Relaxed surfaces of Sr3Ni2H9 (P-3m1)

Miller indices refer to the conventional cell with roughly a = 5.2 Å, c = 6.5 Å. A slab's termination, or an adsorbate's site, needn't be the most stable one. Unless it was free, the lattice is the bulk crystal's, which may come from another functional.

A (0001) slab (36 H, 8 Ni and 12 Sr atoms), relaxed in r2SCAN:
56
Lattice="5.1923 0 0 0 9.0744 0 0 0 26.207" pbc="T T F"
Sr 2.596 1.51 7.78
Sr 0 6.047 7.78
H 0 1.582 7.878
H 1.189 3.73 7.941
H 4.003 3.73 7.941
H 2.596 6.12 7.878
H 1.407 8.267 7.941
H 3.785 8.267 7.941
Ni 0 2.978 8.743
Ni 2.596 7.515 8.743
H 1.256 2.34 9.838
H 3.937 2.34 9.838
H 1.34 6.877 9.838
H 3.852 6.877 9.838
Sr 0 0.062 9.884
Sr 2.596 4.599 9.884
H 2.596 0.251 9.982
H 0 4.788 9.982
Ni 2.596 1.604 10.977
Ni 0 6.141 10.977
H 2.596 2.984 11.838
H 0 7.521 11.838
H 1.407 0.941 11.888
H 3.785 0.941 11.888
H 1.189 5.479 11.888
H 4.004 5.479 11.888
Sr 0 3.14 12.064
Sr 2.596 7.677 12.064
Sr 2.596 1.61 14.143
Sr 0 6.147 14.143
H 1.189 3.809 14.319
H 4.004 3.809 14.319
H 1.407 8.346 14.319
H 3.785 8.346 14.319
H 0 1.766 14.369
H 2.596 6.303 14.369
Ni 0 3.146 15.23
Ni 2.596 7.683 15.23
H 0 4.499 16.225
H 2.596 9.036 16.225
Sr 0 0.151 16.323
Sr 2.596 4.688 16.323
H 1.34 2.41 16.369
H 3.852 2.41 16.369
H 1.256 6.947 16.369
H 3.937 6.947 16.369
Ni 2.596 1.772 17.464
Ni 0 6.309 17.464
H 1.407 1.02 18.266
H 3.785 1.02 18.266
H 2.596 3.168 18.329
H 1.189 5.557 18.266
H 4.003 5.557 18.266
H 0 7.705 18.329
Sr 0 3.24 18.427
Sr 2.596 7.777 18.427

A (10-11) slab (54 H, 12 Ni and 18 Sr atoms), relaxed in r2SCAN with the first 32 atoms held:
84
Lattice="8.2626 0 0 -3.3408 9.9067 0 0 0 26.4982" pbc="T T F"
H 3.368 2.432 11.399
H 2.533 4.908 11.399
H 1.698 7.385 11.399
H 0.863 9.862 11.399
H 5.648 1.799 12.035
Sr 5.059 4.354 12.048
H 3.977 6.753 12.035
Sr 3.389 9.307 12.048
Ni 4.217 1.304 12.642
Ni 2.546 6.257 12.642
H 0.218 1.255 12.781
H -0.695 3.95 12.786
H -1.452 6.208 12.781
H -2.365 8.903 12.786
H 2.572 0.765 13.249
Sr 1.737 3.242 13.249
H 0.901 5.719 13.249
Sr 0.066 8.195 13.249
H 4.925 0.276 13.717
H 4.168 2.534 13.712
H 3.255 5.23 13.717
H 2.498 7.488 13.712
Ni 0.927 0.227 13.856
Ni -0.743 5.18 13.856
Sr 6.677 2.13 14.45
Sr 5.007 7.084 14.45
H 6.088 4.685 14.463
H 4.418 9.638 14.463
H 0.94 1.576 15.099
H 0.105 4.053 15.099
H -0.73 6.529 15.099
H -1.565 9.006 15.099
H 5.844 3.529 7.914
H 4.174 8.482 7.914
H 0.653 0.22 8.415
Sr 0.112 2.784 8.44
H -1.018 5.173 8.415
Sr -1.559 7.737 8.44
H 2.576 2.314 9.141
Ni 5.929 4.583 9.07
H 0.905 7.267 9.141
Ni 4.258 9.536 9.07
H 1.787 4.546 9.151
H 0.117 9.499 9.151
Sr 4.966 1.623 9.414
Sr 3.296 6.577 9.414
H 4.421 4.171 9.503
H 2.751 9.124 9.503
H 7.435 0.905 9.931
H 5.765 5.858 9.931
H 6.663 3.573 10.137
H 4.992 8.527 10.137
Ni 2.472 3.521 10.231
Ni 0.802 8.474 10.231
Sr 1.711 0.503 10.806
H 1.024 3.021 10.817
Sr 0.041 5.456 10.806
H -0.646 7.974 10.817
Sr 3.434 1.053 15.716
H 2.414 3.456 15.701
Sr 1.764 6.006 15.716
H 0.744 8.409 15.701
H 5.891 0.536 16.339
Ni 0.952 2.979 16.299
H 4.221 5.49 16.339
Ni -0.719 7.933 16.299
H 5.241 2.908 16.549
H 3.571 7.862 16.549
H 7.433 2.376 16.925
H 5.763 7.329 16.925
Sr -1.503 4.935 17.09
Sr -3.174 9.888 17.09
Ni 5.896 1.777 17.409
H 1.67 1.968 17.369
H 0.922 4.23 17.365
Ni 4.226 6.73 17.409
H -0.001 6.922 17.369
H -0.749 9.183 17.365
H 4.472 1.475 18.09
Sr 3.351 3.841 18.065
H 2.801 6.429 18.09
Sr 1.681 8.794 18.065
H 6.609 0.949 18.561
H 4.939 5.902 18.561
